Relaxed crystal structures

Fe3O4F (Cmcm), relaxed in r2SCAN:
{"group": "Cmcm", "cell": {"a": 3.591, "b": 9.993, "c": 10.504}, "sites": [["Fe", "8f", 0, 0.1359, 0.0472], ["Fe", "4c", 0, 0.8406, 0.25], ["F", "4c", 0, 0.267, 0.25], ["O", "8f", 0, 0.0411, 0.616], ["O", "8f", 0, 0.3035, 0.5816]]}

NaSr2Mn2As3 (Cmcm), relaxed in r2SCAN:
{"group": "Cmcm", "cell": {"a": 4.218, "b": 13.07, "c": 14.14}, "sites": [["Sr", "8f", 0, 0.4417, 0.1124], ["Na", "4c", 0, 0.187, 0.25], ["Mn", "8f", 0, 0.7396, 0.0824], ["As", "8f", 0, 0.1311, 0.054], ["As", "4c", 0, 0.8414, 0.25]]}

KBa2Mn2As3 (Cmcm), relaxed in r2SCAN:
{"group": "Cmcm", "cell": {"a": 4.402, "b": 13.342, "c": 15.197}, "sites": [["Ba", "8f", 0, 0.4357, 0.1105], ["K", "4c", 0, 0.1574, 0.25], ["Mn", "8f", 0, 0.7358, 0.0805], ["As", "8f", 0, 0.1389, 0.0472], ["As", "4c", 0, 0.8369, 0.25]]}

Ba2Mn2P3H (Cmcm), relaxed in r2SCAN:
{"group": "Cmcm", "cell": {"a": 4.355, "b": 7.373, "c": 23.311}, "sites": [["Ba", "8f", 0, 0.001, 0.1585], ["Mn", "8f", 0, 0.3325, 0.0361], ["P", "8f", 0, 0.6675, 0.0669], ["P", "4c", 0, 0.337, 0.25], ["H", "4c", 0, 0.5325, 0.25]]}

Ca2Mn2N3H (Cmcm), relaxed in r2SCAN:
{"group": "Cmcm", "cell": {"a": 3.608, "b": 5.908, "c": 18.127}, "sites": [["Ca", "8f", 0, -0.0083, 0.1629], ["Mn", "8f", 0, 0.3273, 0.039], ["N", "8f", 0, 0.6664, 0.0747], ["N", "4c", 0, 0.33, 0.25], ["H", "4c", 0, 0.5052, 0.25]]}

Ca2Mn2P3H (Cmcm), relaxed in r2SCAN:
{"group": "Cmcm", "cell": {"a": 4.132, "b": 6.98, "c": 21.029}, "sites": [["Ca", "8f", 0, 0.0008, 0.1613], ["Mn", "8f", 0, 0.3315, 0.0386], ["P", "8f", 0, 0.6678, 0.0758], ["P", "4c", 0, 0.3455, 0.25], ["H", "4c", 0, 0.5516, 0.25]]}

Sr2Mn2P2NH (Cmcm), relaxed in r2SCAN:
{"group": "Cmcm", "cell": {"a": 4.126, "b": 6.728, "c": 21.221}, "sites": [["Sr", "8f", 0, 0.005, 0.1715], ["Mn", "8f", 0, 0.3236, 0.0402], ["P", "8f", 0, 0.6667, 0.0762], ["N", "4c", 0, 0.3225, 0.25], ["H", "4c", 0, 0.4766, 0.25]]}

Ca2Mn2As2PH (Cmcm), relaxed in r2SCAN:
{"group": "Cmcm", "cell": {"a": 4.233, "b": 7.151, "c": 21.456}, "sites": [["Ca", "8f", 0, 0.0007, 0.1637], ["Mn", "8f", 0, 0.3311, 0.0384], ["As", "8f", 0, 0.6676, 0.0791], ["P", "4c", 0, 0.3478, 0.25], ["H", "4c", 0, 0.5492, 0.25]]}

Sr2Mn2AsP2H (Cmcm), relaxed in r2SCAN:
{"group": "Cmcm", "cell": {"a": 4.269, "b": 7.225, "c": 22.297}, "sites": [["Sr", "8f", 0, 0.0009, 0.1579], ["Mn", "8f", 0, 0.3319, 0.0373], ["P", "8f", 0, 0.6674, 0.0705], ["As", "4c", 0, 0.3385, 0.25], ["H", "4c", 0, 0.5512, 0.25]]}

LiCa2Mn2P3 (Cmcm), relaxed in r2SCAN:
{"group": "Cmcm", "cell": {"a": 3.919, "b": 12.292, "c": 12.871}, "sites": [["Ca", "8f", 0, 0.4464, 0.1133], ["Li", "4c", 0, 0.2069, 0.25], ["Mn", "8f", 0, 0.7417, 0.0837], ["P", "8f", 0, 0.1286, 0.0599], ["P", "4c", 0, 0.8429, 0.25]]}

LiCa2Mn2P3 (Cmcm), relaxed in HSE06:
{"group": "Cmcm", "cell": {"a": 3.935, "b": 12.498, "c": 13.01}, "sites": [["Ca", "8f", 0, 0.4485, 0.1137], ["Li", "4c", 0, 0.2115, 0.25], ["Mn", "8f", 0, 0.742, 0.0849], ["P", "8f", 0, 0.1262, 0.0612], ["P", "4c", 0, 0.8471, 0.25]]}

LiCa2Mn2P3 (P63/mmc), relaxed in r2SCAN:
{"group": "P6_3/mmc", "cell": {"a": 4.137, "c": 21.049}, "sites": [["Ca", "4e", 0, 0, 0.1596], ["Mn", "4f", "1/3", "2/3", 0.039], ["P", "4f", "1/3", "2/3", 0.5755], ["P", "2c", "1/3", "2/3", 0.25], ["Li", "2d", "1/3", "2/3", 0.75]]}

LiCa2Mn2P3 (P63/mmc), relaxed in r2SCAN:
{"group": "P6_3/mmc", "cell": {"a": 4.1, "c": 21.561}, "sites": [["Ca", "4e", 0, 0, 0.1579], ["Mn", "4f", "1/3", "2/3", 0.0381], ["P", "4f", "1/3", "2/3", 0.5724], ["Li", "2c", "1/3", "2/3", 0.25], ["P", "2d", "1/3", "2/3", 0.75]]}
